Relaxed structures: InAs0.6875P0.3125/AlAs0.3125P0.1875Sb0.5 on InP(110)

Each layer is strained to the substrate's lattice, and an alloy is one quasirandom cell.

Bulk AlAs0.3125P0.1875Sb0.5, strained in its (110) plane (16 Al, 5 As, 3 P and 8 Sb atoms), relaxed in r2SCAN+rVV10:
32
Lattice="8.3226 0 0 0 11.77 0 0 0 8.2988" pbc="T T T"
Al 4.338 11.605 1.047
As 2.056 4.506 1.093
P 6.267 4.492 1.081
Al 8.267 5.853 1.058
Sb 2.058 10.24 1.078
P 6.284 10.214 1.096
Al 4.217 5.794 1.178
Al 8.164 11.716 1.153
As 8.258 1.538 3.041
Al 1.96 2.939 2.985
P 4.223 7.295 3.048
Al 6.211 8.708 2.972
Sb 4.202 1.529 3.057
Al 6.341 3.095 3.056
As 8.28 7.303 3.069
Al 2.134 8.551 3.089
Al 4.29 5.932 5.015
Al 8.306 0.123 5.05
As 6.272 4.479 5.142
Sb 2.042 10.228 5.135
Al 4.166 0.011 5.192
Sb 2.063 4.478 5.151
Al 8.205 5.993 5.18
Sb 6.273 10.228 5.155
Sb 4.218 1.531 7.329
Sb 8.274 1.525 7.308
Al 6.246 3.216 7.316
Sb 4.202 7.305 7.292
As 8.253 7.284 7.315
Al 1.945 8.692 7.27
Al 2.086 3.064 7.405
Al 6.351 8.854 7.426

A superlattice of the two layers (32 Al, 32 As, 32 In, 16 P and 16 Sb atoms), relaxed in r2SCAN:
128
Lattice="8.3226 0 0 0 11.77 0 0 0 33.9369" pbc="T T T"
As 6.258 4.339 1.025
As 2.059 4.349 1.113
In 8.314 5.927 1.064
As 2.059 10.162 1.083
P 6.27 10.161 1.108
In 4.212 11.644 1.105
In 8.28 11.705 1.124
In 4.165 5.865 1.173
In 6.243 2.864 3.216
As 4.165 1.306 3.289
As 8.316 1.311 3.346
In 2.078 2.857 3.272
As 8.317 7.291 3.294
In 2.074 8.829 3.345
In 6.25 8.849 3.318
As 4.168 7.297 3.366
As 6.232 4.282 5.428
In 8.314 5.814 5.449
As 2.091 4.292 5.469
P 2.08 10.211 5.484
P 6.243 10.197 5.494
In 4.168 11.65 5.481
In 4.172 5.855 5.555
In 8.315 11.662 5.56
As 4.169 1.339 7.641
In 2.036 2.825 7.639
In 6.284 2.844 7.614
As 8.312 7.269 7.62
In 2.119 8.754 7.575
In 6.207 8.795 7.638
P 8.313 1.334 7.662
P 4.174 7.282 7.662
As 2.084 4.307 9.799
As 6.239 4.304 9.796
In 0 5.848 9.817
In 4.162 5.874 9.793
As 2.075 10.179 9.77
P 6.248 10.177 9.797
In 4.203 11.657 9.805
In 8.281 11.689 9.784
As 4.163 1.315 11.985
As 8.322 1.307 12.018
In 2.082 2.864 11.981
In 6.241 2.859 11.985
As 4.166 7.277 12.025
As 8.318 7.281 12.006
In 2.077 8.823 12.002
In 6.245 8.843 11.983
P 2.077 10.201 14.14
As 2.088 4.28 14.18
As 6.238 4.281 14.175
In 4.175 5.845 14.237
In 8.315 5.814 14.169
P 6.242 10.197 14.159
In 4.167 11.657 14.171
In 8.313 11.676 14.254
In 2.118 8.703 16.195
As 4.197 1.35 16.347
In 6.215 8.808 16.297
P 8.28 1.352 16.391
In 2.039 2.846 16.383
In 6.277 2.938 16.417
P 4.197 7.236 16.385
As 8.295 7.23 16.365
Al 4.328 11.709 18.32
Al 8.166 0.045 18.358
As 2.077 4.569 18.392
P 6.249 4.566 18.447
Al 4.218 5.918 18.377
Al 8.273 5.87 18.401
P 6.264 10.333 18.392
Sb 2.068 10.354 18.407
Al 6.21 8.804 20.247
Sb 4.203 1.624 20.337
As 8.256 1.633 20.275
Al 1.968 3.032 20.293
P 4.224 7.38 20.292
Al 6.332 3.191 20.402
As 8.277 7.382 20.366
Al 2.132 8.626 20.378
Al 8.308 0.209 22.286
Al 4.288 6.022 22.274
Sb 2.036 10.307 22.426
Sb 6.277 10.313 22.437
Al 4.163 0.084 22.458
Sb 2.063 4.571 22.451
As 6.273 4.579 22.463
Al 8.208 6.088 22.479
Sb 4.217 1.608 24.598
Sb 8.276 1.604 24.555
Al 6.245 3.293 24.607
Sb 4.197 7.4 24.553
As 8.254 7.38 24.608
Al 1.942 8.789 24.576
Al 2.086 3.143 24.692
Al 6.349 8.943 24.712
Al 8.268 5.936 26.634
Al 4.341 11.697 26.627
Al 8.165 0.035 26.709
As 2.057 4.588 26.675
P 6.265 4.579 26.655
Al 4.216 5.883 26.735
Sb 2.062 10.33 26.691
P 6.283 10.304 26.68
Sb 4.203 1.615 28.644
As 8.254 1.629 28.593
Al 1.961 3.025 28.57
Al 6.337 3.189 28.625
P 4.224 7.38 28.609
As 8.28 7.39 28.635
Al 6.21 8.795 28.559
Al 2.135 8.629 28.7
Al 8.312 0.178 30.575
Al 4.282 6.02 30.574
Sb 2.063 4.573 30.733
As 6.277 4.582 30.7
Al 8.218 6.093 30.742
Al 4.16 0.061 30.756
Sb 2.037 10.298 30.761
Sb 6.275 10.301 30.753
Sb 8.301 1.59 32.803
Al 6.244 3.208 32.789
Sb 4.178 7.442 32.815
As 8.284 7.44 32.835
Sb 4.188 1.596 32.868
Al 2.083 3.121 32.957
Al 1.958 8.848 32.971
Al 6.343 8.915 33.038
